Relaxed structures: Pnma CaTiO3(010) on I41/amd In2S3(001)

2 cells of CaTiO3(010) on 1 of In2S3(001), with [10-1] along [010]; the film is strained by +0.8% and −0.7% in the plane and +0.1% along its normal. The learned potential PET-MAD placed the film on the substrate, for up to three pairs of terminations. DFT then relaxed up to 6 Å on each side of the interface, with the rest of the substrate held and the rest of the film rigid, and the same atoms of each slab alone.

The interface (20 Ca, 24 In, 60 O, 36 S and 20 Ti atoms), relaxed in r2SCAN+rVV10:
160
Lattice="7.6427 0 0 0 7.6427 0 0 0 56" pbc="T T F"
S 2.119 3.824 7.119
S 5.523 3.818 7.122
S 5.576 0 7.559
S 2.061 7.64 7.558
In 3.817 1.911 7.684
In 3.82 5.731 7.681
In -0.001 3.821 8.45
In 1.831 0 10.096
In 5.814 0.002 10.096
S 0.002 1.899 10.102
S 7.642 5.744 10.101
S 3.823 1.803 10.208
S 3.821 5.841 10.208
In 3.821 3.821 11.587
S 1.841 0 12.656
S 5.802 0 12.656
In 0 1.763 12.788
In 0 5.88 12.788
S 1.741 3.821 12.931
S 5.902 3.821 12.931
S 0 2.08 15.409
S 0 5.562 15.409
In 2.058 3.821 15.552
In 5.584 3.821 15.552
S 3.821 1.98 15.684
S 3.821 5.662 15.684
In 0 0 16.753
In 3.821 1.911 18.231
S 1.961 3.821 18.201
S 5.682 3.821 18.201
In 3.821 5.732 18.231
S 1.961 0 18.261
S 5.682 0 18.261
In 0 3.821 19.709
S 3.821 1.841 20.778
S 3.821 5.802 20.778
In 2.058 0 20.91
In 5.584 0 20.91
S 0 1.741 21.053
S 0 5.902 21.053
S 1.741 0 23.531
S 5.902 0 23.531
In 0 2.058 23.674
In 0 5.584 23.674
S 1.841 3.821 23.806
S 5.802 3.821 23.806
In 3.822 7.638 24.921
S 7.632 1.991 26.342
In 1.942 3.792 26.331
In 5.711 3.845 26.329
S 0.018 5.648 26.343
S 3.845 1.982 26.43
S 3.808 5.651 26.432
In 7.641 7.642 27.824
S 1.995 3.762 28.928
S 5.639 3.879 28.929
S 2.137 0.037 29.053
S 5.508 7.606 29.067
In 3.893 2.001 29.203
In 3.751 5.622 29.21
O 4.001 2.176 31.397
O 3.567 5.551 31.399
O 7.436 1.655 31.607
O 0.235 5.931 31.611
Ca 5.986 3.526 31.677
Ca 2.104 3.701 31.718
Ca 6.071 7.441 31.737
Ca 1.992 7.391 31.763
O 4.216 7.581 33.129
O 1.994 1.523 33.21
O 0.392 3.739 33.232
O 5.782 5.316 33.156
Ti 0.089 1.808 33.408
Ti 3.893 1.816 33.408
Ti 0.096 5.623 33.413
Ti 3.936 5.659 33.413
O 3.555 3.764 33.636
O 5.772 2.167 33.683
O 1.996 5.971 33.709
O 7.402 7.566 33.76
O 3.683 1.498 35.319
O 4.247 5.875 35.315
Ca 1.801 0.052 35.372
Ca 5.695 0.094 35.377
O 0.415 2.057 35.38
Ca 1.849 3.903 35.361
Ca 5.665 3.861 35.36
O 7.484 5.305 35.376
O 5.806 2.132 36.937
O 3.597 3.745 36.939
O 1.984 5.953 36.937
O 7.418 7.566 36.939
Ti 0.072 1.836 37.244
Ti 3.895 1.836 37.245
Ti 0.074 5.657 37.245
Ti 3.893 5.657 37.244
O 0.369 3.749 37.547
O 4.191 7.57 37.547
O 1.982 1.541 37.552
O 5.803 5.362 37.552
O 7.348 1.621 39.151
O 4.117 2.205 39.151
Ca 2.102 3.578 39.151
Ca 5.973 3.631 39.152
O 3.527 5.442 39.151
O 0.296 6.027 39.151
Ca 5.923 7.4 39.151
Ca 2.152 7.452 39.152
O 1.982 1.545 40.751
O 0.369 3.75 40.754
O 5.804 5.366 40.751
O 4.191 7.571 40.754
Ti 0.072 1.835 41.059
Ti 3.894 1.835 41.058
Ti 0.073 5.657 41.058
Ti 3.893 5.656 41.059
O 5.807 2.133 41.366
O 3.598 3.746 41.363
O 1.985 5.955 41.366
O 7.42 7.568 41.363
Ca 1.816 0.042 42.966
Ca 5.685 0.091 42.964
O 3.67 1.469 42.965
O 0.438 2.051 42.965
Ca 1.863 3.912 42.964
Ca 5.637 3.863 42.966
O 7.492 5.29 42.965
O 4.26 5.873 42.965
O 5.824 2.106 44.528
O 3.621 3.726 44.53
O 2.002 5.927 44.528
O 7.443 7.547 44.53
Ti 0.036 1.882 44.831
Ti 3.839 1.863 44.833
Ti 0.018 5.684 44.833
Ti 3.857 5.703 44.831
O 1.999 1.523 45.172
O 0.381 3.728 45.169
O 5.821 5.344 45.172
O 4.202 7.549 45.169
O 7.349 1.583 46.749
O 4.145 2.196 46.749
O 3.528 5.404 46.749
O 0.323 6.017 46.749
Ca 2.037 3.565 46.887
Ca 5.98 3.686 46.889
Ca 5.859 7.386 46.887
Ca 2.159 7.507 46.889
O 1.934 1.697 48.389
O 0.209 3.792 48.391
O 5.755 5.519 48.389
O 4.03 7.614 48.391
Ti 0.062 1.7 48.554
Ti 4.025 1.839 48.553
Ti 3.884 5.521 48.554
Ti 0.204 5.661 48.553
O 5.788 2.086 48.907
O 3.644 3.76 48.909
O 1.966 5.907 48.907
O 7.465 7.581 48.909

The strained slab of Pnma CaTiO3(010) alone (20 Ca, 60 O and 20 Ti atoms), relaxed in r2SCAN+rVV10:
100
Lattice="7.6427 0 0 0 7.6427 0 0 0 30.72" pbc="T T F"
O 7.383 1.675 6.672
O 4.056 2.169 6.672
O 3.561 5.496 6.672
O 0.234 5.992 6.672
Ca 5.912 3.491 6.885
Ca 2.239 3.639 6.884
Ca 2.09 7.313 6.885
Ca 6.06 7.461 6.885
O 1.988 1.477 8.295
O 0.433 3.744 8.295
O 5.809 5.298 8.295
O 4.254 7.565 8.296
Ti 0.118 1.798 8.53
Ti 3.933 1.79 8.53
Ti 0.111 5.611 8.53
Ti 3.94 5.619 8.529
O 5.8 2.19 8.84
O 3.541 3.753 8.839
O 1.978 6.011 8.84
O 7.363 7.575 8.84
Ca 1.831 0.047 10.515
Ca 5.685 0.079 10.515
O 3.681 1.483 10.479
O 0.43 2.049 10.48
Ca 1.863 3.901 10.515
Ca 5.652 3.868 10.515
O 7.503 5.304 10.479
O 4.251 5.87 10.48
O 5.814 2.126 12.069
O 3.605 3.739 12.071
O 1.993 5.947 12.069
O 7.426 7.561 12.071
Ti 0.08 1.83 12.376
Ti 3.903 1.83 12.376
Ti 0.082 5.652 12.376
Ti 3.901 5.651 12.376
O 1.99 1.535 12.683
O 0.378 3.743 12.678
O 5.812 5.356 12.683
O 4.199 7.564 12.678
O 7.357 1.615 14.283
O 4.126 2.2 14.283
Ca 2.11 3.572 14.283
Ca 5.981 3.625 14.284
O 3.535 5.436 14.283
O 0.304 6.021 14.283
Ca 2.16 7.446 14.284
Ca 5.931 7.394 14.283
O 1.99 1.539 15.883
O 0.378 3.744 15.886
O 5.812 5.36 15.883
O 4.199 7.566 15.886
Ti 0.08 1.829 16.191
Ti 3.903 1.83 16.189
Ti 0.081 5.651 16.189
Ti 3.902 5.65 16.191
O 5.815 2.128 16.497
O 3.606 3.74 16.495
O 1.994 5.949 16.497
O 7.428 7.562 16.495
Ca 1.824 0.036 18.098
Ca 5.693 0.085 18.096
O 3.678 1.463 18.097
O 0.446 2.046 18.097
Ca 1.872 3.906 18.096
Ca 5.645 3.857 18.098
O 7.5 5.284 18.097
O 4.268 5.867 18.097
O 5.832 2.1 19.66
O 3.63 3.72 19.662
O 2.011 5.921 19.66
O 7.451 7.541 19.662
Ti 0.044 1.876 19.963
Ti 3.847 1.857 19.965
Ti 0.026 5.678 19.965
Ti 3.865 5.698 19.963
O 2.008 1.517 20.304
O 0.389 3.722 20.301
O 5.829 5.338 20.304
O 4.211 7.543 20.301
O 7.357 1.577 21.881
O 4.153 2.19 21.881
O 3.536 5.398 21.881
O 0.331 6.011 21.881
Ca 2.046 3.559 22.019
Ca 5.988 3.68 22.02
Ca 5.867 7.38 22.019
Ca 2.167 7.501 22.02
O 1.942 1.692 23.521
O 0.217 3.787 23.523
O 5.764 5.513 23.521
O 4.038 7.608 23.523
Ti 0.071 1.694 23.686
Ti 4.033 1.834 23.685
Ti 3.892 5.515 23.686
Ti 0.212 5.655 23.685
O 5.796 2.08 24.039
O 3.652 3.754 24.041
O 1.975 5.901 24.039
O 7.473 7.576 24.041

The interface (20 Ca, 24 In, 60 O, 36 S and 20 Ti atoms), relaxed in r2SCAN+rVV10:
160
Lattice="7.6427 0 0 0 7.6427 0 0 0 56" pbc="T T F"
S 2.119 3.824 7.243
S 5.523 3.818 7.246
S 5.576 0 7.683
S 2.061 7.64 7.682
In 3.817 1.911 7.809
In 3.82 5.731 7.806
In -0.001 3.821 8.575
In 1.831 0 10.22
In 5.814 0.002 10.22
S 0.002 1.899 10.227
S 7.642 5.744 10.225
S 3.823 1.803 10.332
S 3.821 5.841 10.332
In 3.821 3.821 11.712
S 1.841 0 12.78
S 5.802 0 12.78
In 0 1.763 12.913
In 0 5.88 12.913
S 1.741 3.821 13.056
S 5.902 3.821 13.056
S 0 2.08 15.533
S 0 5.562 15.533
In 2.058 3.821 15.676
In 5.584 3.821 15.676
S 3.821 1.98 15.809
S 3.821 5.662 15.809
In 0 0 16.878
S 1.961 3.821 18.326
S 5.682 3.821 18.326
S 1.961 0 18.385
S 5.682 0 18.385
In 3.821 1.911 18.356
In 3.821 5.732 18.356
In 0 3.821 19.834
S 3.821 1.841 20.902
S 3.821 5.802 20.902
In 2.058 0 21.035
In 5.584 0 21.035
S 0 1.741 21.178
S 0 5.902 21.178
S 1.741 0 23.655
S 5.902 0 23.655
In 0 2.058 23.798
In 0 5.584 23.798
S 1.841 3.821 23.931
S 5.802 3.821 23.931
In 3.82 0.011 25.05
In 1.923 3.762 26.448
In 5.705 3.885 26.442
S 7.605 1.978 26.475
S 0.033 5.663 26.471
S 3.857 1.998 26.567
S 3.773 5.658 26.551
In 0 7.639 27.992
S 5.692 3.985 29.027
S 1.99 3.68 29.053
S 2.168 0.076 29.198
S 5.461 7.571 29.184
In 3.688 5.589 29.343
In 4.008 2.074 29.375
O 3.652 4.54 31.34
O 5.039 2.128 31.352
O 7.471 0.561 31.521
O 1.35 5.905 31.525
Ti 1.748 0.008 31.695
Ti 5.74 0.148 31.716
Ti 5.627 3.924 31.742
Ti 1.828 3.972 31.718
O 2.004 2.164 31.928
O 3.605 7.573 31.925
O 7.437 3.752 31.983
O 5.816 5.94 31.986
Ca 3.739 1.86 33.47
Ca 0.064 1.961 33.514
O 5.179 3.749 33.532
Ca 7.617 5.726 33.524
Ca 3.849 5.828 33.476
O 5.774 0.587 33.566
O 2.021 4.326 33.554
O 1.416 7.61 33.591
O 7.491 3.706 35.134
O 5.87 5.902 35.136
O 2.059 2.088 35.169
O 3.671 7.516 35.165
Ti 1.759 0.168 35.469
Ti 5.569 0.202 35.469
Ti 1.748 3.984 35.47
Ti 5.564 4.02 35.475
O 7.487 0.461 35.777
O 5.295 2.091 35.786
O 3.677 4.287 35.78
O 1.466 5.898 35.77
O 2.122 0.397 37.36
Ca 7.321 2.209 37.36
Ca 3.547 2.258 37.358
O 1.532 3.636 37.359
O 5.943 4.218 37.36
Ca 3.499 6.03 37.36
Ca 7.368 6.079 37.358
O 5.354 7.457 37.359
O 7.489 0.477 38.959
O 5.28 2.091 38.961
O 3.668 4.299 38.959
O 1.459 5.912 38.961
Ti 1.755 0.181 39.266
Ti 5.578 0.182 39.267
Ti 1.757 4.003 39.267
Ti 5.576 4.003 39.266
O 2.053 2.095 39.569
O 7.487 3.708 39.574
O 5.874 5.916 39.569
O 3.665 7.529 39.574
O 5.801 0.551 41.173
Ca 3.785 1.924 41.173
Ca 0.014 1.977 41.174
O 5.21 3.788 41.173
O 1.98 4.372 41.173
Ca 7.606 5.745 41.173
Ca 3.835 5.798 41.174
O 1.389 7.609 41.173
O 2.053 2.096 42.776
O 7.487 3.712 42.773
O 5.874 5.917 42.776
O 3.666 7.533 42.773
Ti 1.755 0.18 43.081
Ti 5.578 0.181 43.08
Ti 1.756 4.003 43.08
Ti 5.577 4.002 43.081
O 7.49 0.479 43.388
O 5.281 2.092 43.385
O 3.669 4.301 43.388
O 1.46 5.913 43.385
Ca 3.543 2.24 44.941
Ca 7.34 2.216 44.943
Ca 3.519 6.038 44.943
Ca 7.364 6.061 44.941
O 2.103 0.399 44.967
O 1.538 3.658 44.967
O 5.925 4.22 44.967
O 5.359 7.479 44.967
O 7.473 0.541 46.619
O 5.219 2.107 46.618
O 3.651 4.362 46.619
O 1.397 5.929 46.618
Ti 1.793 0.146 46.926
Ti 5.611 0.141 46.926
Ti 1.79 3.963 46.926
Ti 5.615 3.967 46.926
O 2.092 2.099 47.158
O 7.481 3.663 47.157
O 5.914 5.92 47.158
O 3.659 7.484 47.157
Ca 7.585 1.847 48.566
Ca 3.91 1.992 48.565
Ca 3.764 5.668 48.566
Ca 0.088 5.813 48.565
O 1.419 0.032 48.778
O 5.727 0.518 48.778
O 5.24 3.854 48.778
O 1.905 4.34 48.778

The strained slab of Pnma CaTiO3(010) alone (20 Ca, 60 O and 20 Ti atoms), relaxed in r2SCAN+rVV10:
100
Lattice="7.6427 0 0 0 7.6427 0 0 0 30.72" pbc="T T F"
O 7.471 0.413 6.675
O 5.344 2.107 6.677
O 3.65 4.234 6.675
O 1.523 5.928 6.677
Ti 1.743 0.057 7.023
Ti 5.7 0.191 7.023
Ti 5.565 3.878 7.023
Ti 1.878 4.013 7.023
O 3.623 0.056 7.194
O 1.88 2.133 7.194
O 7.445 3.877 7.194
O 5.701 5.955 7.194
Ca 3.714 1.923 8.684
Ca 0.011 2.042 8.683
Ca 7.536 5.745 8.684
Ca 3.832 5.863 8.683
O 5.837 0.536 8.828
O 5.219 3.742 8.828
O 2.015 4.358 8.828
O 1.397 7.564 8.828
O 2.06 2.073 10.41
O 7.505 3.697 10.408
O 5.882 5.894 10.41
O 3.683 7.518 10.407
Ti 1.72 0.229 10.746
Ti 5.524 0.213 10.746
Ti 1.703 4.033 10.745
Ti 5.541 4.051 10.746
O 7.506 0.447 11.059
O 5.309 2.072 11.057
O 3.685 4.268 11.059
O 1.488 5.893 11.057
O 2.121 0.399 12.622
Ca 7.32 2.211 12.623
Ca 3.546 2.259 12.621
O 1.531 3.637 12.622
O 5.942 4.22 12.622
Ca 3.498 6.032 12.623
Ca 7.367 6.081 12.621
O 5.353 7.459 12.622
O 7.488 0.479 14.222
O 5.279 2.092 14.224
O 3.667 4.3 14.222
O 1.458 5.914 14.224
Ti 1.754 0.183 14.529
Ti 5.577 0.183 14.529
Ti 1.756 4.005 14.529
Ti 5.575 4.005 14.529
O 2.052 2.096 14.831
O 7.486 3.709 14.836
O 5.873 5.917 14.831
O 3.664 7.531 14.836
O 5.8 0.553 16.435
Ca 3.784 1.925 16.436
Ca 0.013 1.978 16.437
O 5.21 3.79 16.436
O 1.979 4.374 16.435
Ca 7.605 5.747 16.436
Ca 3.834 5.8 16.437
O 1.388 7.611 16.436
O 2.052 2.097 18.038
O 7.486 3.713 18.036
O 5.873 5.919 18.038
O 3.665 7.535 18.036
Ti 1.754 0.182 18.344
Ti 5.577 0.183 18.342
Ti 1.755 4.004 18.342
Ti 5.576 4.003 18.344
O 5.281 2.094 18.648
O 1.459 5.915 18.648
O 7.489 0.481 18.65
O 3.668 4.302 18.65
O 2.102 0.401 20.229
Ca 3.542 2.241 20.204
Ca 7.339 2.218 20.206
O 1.537 3.66 20.23
O 5.924 4.222 20.229
Ca 3.518 6.039 20.206
Ca 7.364 6.063 20.204
O 5.358 7.481 20.23
O 7.472 0.543 21.882
O 5.218 2.109 21.88
O 3.651 4.364 21.882
O 1.396 5.93 21.88
Ti 1.792 0.147 22.189
Ti 5.61 0.143 22.189
Ti 1.789 3.964 22.189
Ti 5.614 3.969 22.189
O 2.091 2.1 22.421
O 7.48 3.664 22.419
O 5.913 5.922 22.421
O 3.658 7.486 22.419
Ca 7.584 1.848 23.829
Ca 3.909 1.993 23.827
Ca 3.763 5.67 23.829
Ca 0.087 5.815 23.827
O 1.418 0.034 24.041
O 5.726 0.52 24.04
O 5.239 3.855 24.041
O 1.905 4.341 24.04
